Relaxed surfaces of Co3Sn5Ge (C2/m)

Miller indices refer to the conventional cell with roughly a = 10.9 Å, b = 8.8 Å, c = 9.1 Å, beta = 120.4°. A slab's termination, or an adsorbate's site, needn't be the most stable one. Unless it was free, the lattice is the bulk crystal's, which may come from another functional.

A (010) slab (18 Co, 6 Ge and 30 Sn atoms, net moment 8.2 μB), relaxed in r2SCAN:
54
Lattice="9.0884 0 0 -3.6315 9.357 0 0 0 26.8116" pbc="T T F"
Sn 0 0 7.051
Sn 6.71 2.865 7.352
Sn -1.253 6.492 7.352
Sn 1.559 2.466 8.739
Sn 3.898 6.891 8.739
Sn 6.03 0.397 8.94
Sn -0.573 8.96 8.94
Co 8.352 1.528 8.964
Co -2.895 7.829 8.964
Co 3.982 2.016 9.082
Co 2.728 4.679 9.133
Co 1.475 7.341 9.082
Ge 4.992 4.079 9.184
Co -1.816 4.679 9.183
Ge 0.464 5.278 9.184
Sn 0 0 10.847
Sn 7.846 3.014 10.933
Sn -2.389 6.343 10.933
Sn 4.117 1.643 11.479
Sn 1.34 7.714 11.479
Sn 2.728 4.679 11.551
Co 0 0 13.406
Co 4.544 0 13.406
Ge 6.792 0.778 13.406
Sn 1.199 2.163 13.406
Co 7.893 2.781 13.406
Co 3.443 3.128 13.406
Sn 5.751 4.127 13.406
Sn -0.294 5.23 13.406
Co 2.014 6.229 13.406
Co -2.436 6.576 13.406
Sn 4.258 7.194 13.406
Ge -1.336 8.579 13.406
Sn 4.117 1.643 15.332
Sn 2.728 4.679 15.26
Sn 1.34 7.714 15.332
Sn 7.846 3.014 15.878
Sn -2.389 6.343 15.878
Sn 0 0 15.965
Ge 4.992 4.079 17.628
Co -1.816 4.679 17.628
Ge 0.464 5.278 17.628
Co 3.982 2.016 17.729
Co 2.728 4.679 17.678
Co 1.475 7.341 17.729
Co 8.352 1.528 17.848
Co -2.895 7.829 17.848
Sn 6.03 0.397 17.872
Sn -0.573 8.96 17.872
Sn 1.559 2.466 18.073
Sn 3.898 6.891 18.073
Sn 6.71 2.865 19.46
Sn -1.253 6.492 19.46
Sn 0 0 19.76

A (112) slab (24 Co, 8 Ge and 40 Sn atoms, net moment 6.5 μB), relaxed in r2SCAN:
72
Lattice="6.9558 0 0 0.4342 18.2425 0 0 0 24.8477" pbc="T T F"
Sn 1.788 10.613 7.25
Sn 1.835 4.264 7.445
Sn 2.148 16.333 7.39
Sn 5.28 4.421 7.491
Sn 5.237 10.648 7.451
Ge 5.664 16.57 7.796
Co 3.928 17.908 8.006
Co 7.019 9.143 8.089
Co 6.974 2.894 8.227
Co 3.504 5.777 8.3
Co 3.438 12.087 8.253
Co 7.265 15.146 8.372
Sn 1.618 7.337 8.634
Sn 5.109 7.6 8.597
Sn 5.153 13.785 8.629
Sn 1.543 1.058 8.846
Sn 4.994 1.485 8.769
Ge 1.699 13.415 8.887
Ge 3.832 4.608 10.214
Sn 0.515 10.347 10.187
Sn 0.389 4.202 10.277
Sn 3.885 10.714 10.261
Sn 0.601 16.619 10.313
Sn 3.878 17.043 10.336
Co 5.506 8.953 10.713
Co 5.536 15.255 10.681
Co 2.055 5.946 10.774
Co 5.29 2.95 10.853
Co 2.026 12.134 11.011
Co 1.542 0.129 11.314
Sn 6.945 13.454 11.533
Sn 6.93 7.167 11.713
Sn 3.501 7.782 11.748
Ge 6.587 1.298 11.822
Sn 3.6 14.004 11.78
Sn 3.206 1.934 11.87
Sn 5.662 10.173 12.977
Ge 2.281 10.809 13.026
Sn 5.367 4.325 13.1
Sn 1.938 4.941 13.135
Sn 5.703 16.346 13.068
Sn 2.357 16.896 13.315
Co 0.371 11.978 13.534
Co 7.276 18.216 13.837
Co 3.578 9.157 13.995
Co 3.362 3.154 14.134
Co 6.813 6.161 14.074
Co 3.767 15.095 14.166
Sn 5.425 13.307 14.512
Sn 1.746 13.731 14.535
Sn 4.983 1.393 14.587
Ge 5.037 7.499 14.634
Sn 1.524 7.905 14.571
Sn 1.397 1.76 14.661
Sn 0.37 11.049 16.001
Ge 0.648 16.935 15.96
Sn 3.874 10.622 16.079
Sn 0.294 4.771 16.213
Sn 4.15 16.565 16.219
Sn 3.76 4.507 16.251
Co 5.364 6.33 16.548
Co 2.038 15.203 16.475
Co 5.43 0.021 16.595
Co 1.894 9.214 16.621
Co 1.849 2.964 16.758
Co 5.375 12.442 16.841
Ge 3.638 13.779 17.051
Sn 3.631 1.459 17.397
Sn 3.588 7.686 17.357
Sn 7.034 7.843 17.403
Sn 7.155 14.017 17.458
Sn 0.124 1.494 17.597

A (001) slab (24 Co, 8 Ge and 40 Sn atoms, net moment 10.8 μB), relaxed in r2SCAN with the first 26 atoms held:
72
Lattice="6.9558 0 0 2.9566 13.5938 0 0 0 29.9817" pbc="T T F"
Co 1.406 1.133 12.428
Co 2.885 7.93 12.428
Ge 4.504 3.63 13.453
Co 6.29 5.069 13.539
Ge 5.982 10.426 13.453
Co 7.768 11.866 13.539
Sn 3.39 0.29 13.734
Sn 1.004 3.251 13.734
Sn 4.868 7.087 13.734
Sn 2.482 10.048 13.734
Sn 8.283 6.675 13.925
Sn 9.761 13.472 13.925
Co 3.087 2.487 14.991
Co 4.565 9.284 14.991
Sn 6.324 5.097 16.057
Sn 7.803 11.894 16.057
Sn 5.169 1.724 16.248
Sn 2.783 4.685 16.248
Sn 6.648 8.521 16.248
Sn 4.262 11.482 16.248
Co 8.318 6.703 16.442
Co 9.796 13.5 16.442
Ge 1.669 1.345 16.528
Ge 3.148 8.142 16.528
Co 4.767 3.842 17.553
Co 6.245 10.638 17.553
Sn 2.632 7.791 8.117
Sn 1.48 1.301 8.17
Co 4.49 9.255 8.314
Sn 2.972 11.201 8.425
Sn 4.713 0.892 8.458
Sn 1.225 4.426 8.516
Co 3.351 2.947 8.566
Sn 5.918 7.189 8.552
Ge 5.247 4.331 8.679
Ge 6.197 10.571 8.694
Co 7.688 12.105 9.09
Co 9.813 13.53 9.548
Co 8.172 6.692 9.672
Sn 5.042 12.787 10.712
Sn 2.873 2.451 10.947
Sn 3.267 5.882 10.923
Sn 4.447 9.241 10.851
Sn 6.439 2.035 10.964
Sn 7.886 8.787 10.984
Co 4.816 3.934 11.161
Sn 6.725 5.495 11.179
Co 6.432 10.756 11.207
Sn 8.529 12.26 11.32
Sn 9.035 13.106 18.662
Co 1.219 1.016 18.775
Sn 7.882 6.276 18.802
Co 2.835 7.838 18.821
Sn 6.721 2.985 18.998
Sn 4.779 9.321 19.035
Sn 8.168 9.737 19.018
Sn 3.204 2.53 19.131
Sn 4.385 5.889 19.058
Sn 5.567 12.578 19.27
Co 6.435 5.08 20.31
Co 7.751 11.835 20.433
Co 2.92 13.26 20.892
Ge 1.455 1.201 21.287
Ge 2.405 7.441 21.303
Sn 1.734 4.583 21.429
Co 4.301 8.824 21.415
Sn 6.426 7.346 21.466
Sn 2.939 10.88 21.524
Sn 4.68 0.571 21.556
Co 3.161 2.516 21.667
Sn 6.171 10.471 21.812
Sn 5.019 3.981 21.865

A (110) slab (12 Co, 4 Ge and 20 Sn atoms, net moment 8.5 μB), relaxed in r2SCAN with the first 15 atoms held:
36
Lattice="6.9558 0 0 3.3908 8.36 0 0 0 26.7027" pbc="T T F"
Co 6.652 1.844 11.028
Co 4.869 6.024 11.028
Sn 1.778 3.287 11.312
Ge 5.234 3.68 11.572
Sn 2.939 6.474 12.519
Sn 6.425 6.688 12.841
Co 3.449 4.094 12.953
Co 8.362 8.263 13.18
Sn 6.955 1.419 13.523
Sn 3.414 1.74 13.844
Sn 8.411 4.285 14.594
Sn 4.87 4.605 14.915
Co 6.854 6.121 15.258
Co 1.421 1.93 15.485
Sn 8.791 7.696 15.597
Sn 4.486 7.416 7.25
Sn 8.503 7.883 7.759
Sn 2.959 1.99 8.365
Sn 6.157 2.362 8.526
Co 8.257 3.744 8.907
Co 6.27 7.96 9.034
Sn 3.195 5.434 9.174
Sn 6.641 5.525 9.341
Ge 4.425 8.342 10.391
Sn 4.574 0.393 10.745
Sn 5.67 8.088 16.098
Co 2.498 5.631 16.79
Ge 6.562 2.299 16.854
Co 4.424 1.354 17.272
Sn 2.666 3.211 17.332
Co 5.083 4.09 17.34
Co 3.446 8.353 17.447
Sn 7.211 5.273 17.83
Ge 4.317 6.249 17.961
Sn 2.145 0.761 19.003
Sn 8.379 7.77 18.98

A (10-1) slab (18 Co, 6 Ge and 30 Sn atoms, net moment 10.7 μB), relaxed in r2SCAN:
54
Lattice="8.7293 0 0 0 10.037 0 0 0 26.5178" pbc="T T F"
Sn 0 1.49 6.95
Ge 0 8.658 7.295
Sn 0 4.93 7.481
Sn 2.484 6.701 8.822
Sn 6.246 6.701 8.822
Co 0 7.028 8.883
Co 4.365 8.371 8.942
Sn 2.48 0.017 8.956
Sn 6.249 0.017 8.956
Sn 2.472 3.324 9.001
Sn 6.257 3.324 9.001
Co 0 0.082 9.124
Co 4.365 1.674 9.123
Co 0 2.914 9.084
Co 4.365 5.025 9.18
Sn 0 4.996 10.578
Ge 0 1.568 10.922
Sn 0 8.424 10.921
Sn 4.365 8.274 11.349
Ge 4.365 5.097 11.434
Sn 4.365 1.6 11.593
Sn 1.904 3.332 13.124
Sn 6.826 3.332 13.124
Co 0 4.998 13.122
Co 4.365 3.597 13.163
Co 0 1.644 13.259
Sn 1.891 6.663 13.259
Co 4.365 6.663 13.259
Sn 6.838 6.663 13.259
Co 0 8.327 13.396
Co 4.365 9.729 13.355
Sn 1.904 9.994 13.394
Sn 6.826 9.994 13.394
Sn 4.365 1.688 14.925
Ge 4.365 8.228 15.084
Sn 4.365 5.051 15.169
Ge 0 1.721 15.596
Sn 0 4.901 15.597
Sn 0 8.329 15.94
Co 4.365 8.3 17.338
Co 0 0.374 17.434
Co 4.365 1.614 17.394
Co 0 3.206 17.394
Sn 2.472 10.001 17.517
Sn 6.257 10.001 17.517
Sn 2.48 3.271 17.562
Sn 6.249 3.271 17.562
Co 4.365 4.954 17.576
Co 0 6.297 17.635
Sn 2.484 6.625 17.696
Sn 6.246 6.625 17.696
Sn 0 8.395 19.037
Ge 0 4.667 19.223
Sn 0 1.798 19.568
